Relaxed structures: P6/mmm YSi2(10-10) on P63/mmc C(0001)

5 cells of YSi2(10-10) on 15 of C(0001), with [2-423] along [7-5-20]; the film is strained by −0.3% and −2.7% in the plane and +1.7% along its normal. The learned potential PET-MAD placed the film on the substrate, for up to three pairs of terminations. DFT then relaxed up to 6 Å on each side of the interface, with the rest of the substrate held and the rest of the film rigid, and the same atoms of each slab alone.

The interface (120 C, 40 Si and 20 Y atoms), relaxed in r2SCAN+rVV10:
180
Lattice="-2.456 8.5078 0 -8.596 -2.1269 0 0 0 40.32" pbc="T T F"
C -8.615 -0.713 6.885
C -6.159 -0.713 6.885
C -3.703 -0.713 6.885
C -7.387 -0.005 6.885
C -4.931 -0.005 6.885
C -2.475 -0.005 6.885
C -0.019 -0.005 6.885
C -7.387 1.413 6.885
C -4.931 1.414 6.885
C -2.475 1.414 6.885
C -8.615 2.122 6.885
C -6.159 2.122 6.885
C -3.703 2.122 6.885
C -1.247 2.122 6.885
C -8.615 3.541 6.885
C -6.159 3.54 6.885
C -3.703 3.541 6.885
C -1.247 3.541 6.885
C -9.843 4.249 6.885
C -7.387 4.249 6.885
C -4.931 4.249 6.885
C -2.475 4.249 6.885
C -9.843 5.668 6.885
C -7.387 5.668 6.885
C -4.931 5.668 6.885
C -2.475 5.668 6.885
C -8.615 6.376 6.885
C -6.159 6.376 6.885
C -3.703 6.376 6.885
C -3.703 7.794 6.885
C -7.374 -1.42 10.389
C -7.374 -0.002 10.389
C -4.918 -0.002 10.389
C -2.462 -0.002 10.389
C -0.006 -0.002 10.389
C -8.602 0.707 10.389
C -6.146 0.707 10.389
C -3.69 0.707 10.389
C -1.234 0.707 10.389
C -8.602 2.125 10.389
C -6.146 2.125 10.389
C -3.69 2.125 10.389
C -1.234 2.125 10.389
C -9.83 2.834 10.389
C -7.374 2.834 10.389
C -4.918 2.834 10.389
C -2.462 2.834 10.389
C -9.83 4.252 10.389
C -7.374 4.252 10.389
C -4.918 4.252 10.389
C -2.462 4.252 10.389
C -8.602 4.961 10.389
C -6.146 4.961 10.389
C -3.69 4.961 10.389
C -8.602 6.379 10.389
C -6.146 6.379 10.389
C -3.69 6.379 10.389
C -7.374 7.088 10.389
C -4.918 7.088 10.389
C -2.462 7.088 10.389
C -8.662 -0.679 13.712
C -6.207 -0.678 13.713
C -3.752 -0.675 13.712
C -7.438 0.033 13.713
C -4.983 0.034 13.714
C -2.523 0.03 13.713
C -0.064 0.031 13.713
C -7.438 1.45 13.713
C -2.521 1.446 13.713
C -4.979 1.451 13.713
C -8.668 2.159 13.714
C -6.211 2.158 13.713
C -3.751 2.157 13.713
C -1.296 2.158 13.712
C -8.66 3.576 13.713
C -6.206 3.575 13.712
C -3.752 3.574 13.713
C -1.297 3.574 13.713
C -9.892 4.283 13.713
C -7.435 4.287 13.713
C -4.981 4.287 13.713
C -2.527 4.285 13.713
C -9.887 5.7 13.713
C -7.432 5.704 13.713
C -4.979 5.704 13.713
C -2.523 5.702 13.713
C -8.663 6.413 13.713
C -6.208 6.416 13.714
C -3.752 6.413 13.713
C -3.747 7.83 13.713
C -2.421 -0.04 17.05
C -8.563 0.672 17.049
C -3.652 0.671 17.047
C -1.196 0.673 17.046
C -8.561 2.09 17.046
C -6.103 2.089 17.049
C -1.192 2.089 17.049
C -9.793 2.798 17.049
C -4.877 2.798 17.048
C -9.788 4.215 17.047
C -4.878 4.215 17.047
C -8.563 4.926 17.05
C -6.108 4.926 17.049
C -3.654 4.926 17.047
C -8.561 6.342 17.045
C -7.337 7.053 17.047
C -4.88 7.051 17.049
C -2.423 7.052 17.049
C -7.336 -1.456 17.052
C -7.332 -0.039 17.05
C -4.877 -0.038 17.053
C -6.108 0.673 17.052
C -3.647 2.087 17.05
C -7.335 2.798 17.051
C -2.423 2.8 17.056
C -7.333 4.214 17.054
C -2.422 4.216 17.051
C -11.018 6.342 17.052
C -6.106 6.342 17.051
C -3.648 6.342 17.052
Si -2.311 0.515 20.441
Si -7.96 0.943 20.44
Si -5.01 3.495 20.44
Si -2.062 6.048 20.44
Si -7.712 6.474 20.441
Y -8.081 -1.822 21.549
Y -5.135 0.73 21.549
Y -2.188 3.282 21.543
Y -7.833 3.708 21.547
Y -4.888 6.261 21.551
Si -2.309 0.519 22.708
Si -7.961 0.943 22.706
Si -5.012 3.495 22.706
Si -2.065 6.047 22.705
Si -7.715 6.472 22.708
Si -6.609 -0.544 23.924
Si -3.661 2.008 23.923
Si -9.31 2.433 23.923
Si -6.362 4.985 23.924
Si -3.414 7.537 23.924
Y -3.784 -0.757 25.121
Y -0.838 1.795 25.12
Y -6.486 2.221 25.121
Y -3.539 4.773 25.12
Y -9.187 5.199 25.12
Si -6.61 -0.543 26.235
Si -3.663 2.009 26.235
Si -9.312 2.435 26.235
Si -6.364 4.987 26.235
Si -3.417 7.539 26.235
Si -2.313 0.52 27.449
Si -7.961 0.946 27.449
Si -5.014 3.498 27.449
Si -2.067 6.05 27.449
Si -7.716 6.475 27.449
Y -8.084 -1.82 28.564
Y -5.136 0.733 28.564
Y -2.189 3.285 28.564
Y -7.838 3.71 28.564
Y -4.891 6.263 28.564
Si -2.31 0.521 29.775
Si -7.959 0.947 29.775
Si -5.012 3.499 29.775
Si -2.065 6.051 29.775
Si -7.714 6.477 29.775
Si -6.602 -0.536 31.001
Si -3.655 2.016 31.001
Si -9.304 2.441 31.001
Si -6.357 4.994 31.001
Si -3.409 7.546 31.001
Y -3.784 -0.748 32.192
Y -0.837 1.804 32.192
Y -6.485 2.229 32.192
Y -3.538 4.782 32.192
Y -9.187 5.207 32.192
Si -6.612 -0.536 33.285
Si -3.665 2.017 33.285
Si -9.314 2.442 33.285
Si -6.367 4.994 33.285
Si -3.42 7.547 33.285

The strained slab of P6/mmm YSi2(10-10) alone (40 Si and 20 Y atoms), relaxed in r2SCAN+rVV10:
60
Lattice="-2.456 8.5078 0 -8.596 -2.1269 0 0 0 25.92" pbc="T T F"
Si -2.318 0.53 6.553
Si -7.967 0.955 6.552
Si -5.02 3.507 6.552
Si -2.073 6.06 6.552
Si -7.721 6.485 6.552
Y -8.089 -1.81 7.662
Y -5.142 0.742 7.662
Y -2.195 3.295 7.662
Y -7.843 3.72 7.662
Y -4.896 6.272 7.662
Si -2.316 0.53 8.819
Si -7.965 0.955 8.819
Si -5.018 3.508 8.819
Si -2.07 6.06 8.819
Si -7.719 6.485 8.819
Si -6.616 -0.536 10.039
Si -3.669 2.017 10.039
Si -9.318 2.442 10.039
Si -6.371 4.994 10.039
Si -3.424 7.547 10.039
Y -3.791 -0.748 11.235
Y -0.844 1.804 11.235
Y -6.493 2.229 11.235
Y -3.546 4.782 11.235
Y -9.195 5.207 11.235
Si -6.615 -0.536 12.354
Si -3.668 2.016 12.354
Si -9.317 2.442 12.354
Si -6.37 4.994 12.354
Si -3.423 7.546 12.354
Si -2.318 0.527 13.567
Si -7.967 0.953 13.567
Si -5.02 3.505 13.567
Si -2.072 6.057 13.567
Si -7.721 6.483 13.567
Y -8.089 -1.812 14.682
Y -5.142 0.74 14.682
Y -2.195 3.292 14.682
Y -7.843 3.718 14.682
Y -4.896 6.27 14.682
Si -2.316 0.529 15.894
Si -7.965 0.954 15.894
Si -5.017 3.506 15.894
Si -2.07 6.059 15.894
Si -7.719 6.484 15.894
Si -6.608 -0.529 17.119
Si -3.66 2.023 17.119
Si -9.309 2.449 17.119
Si -6.362 5.001 17.119
Si -3.415 7.553 17.119
Y -3.789 -0.741 18.311
Y -0.842 1.811 18.311
Y -6.491 2.237 18.311
Y -3.544 4.789 18.311
Y -9.192 5.214 18.311
Si -6.618 -0.529 19.404
Si -3.671 2.024 19.404
Si -9.319 2.449 19.404
Si -6.372 5.001 19.404
Si -3.425 7.554 19.404
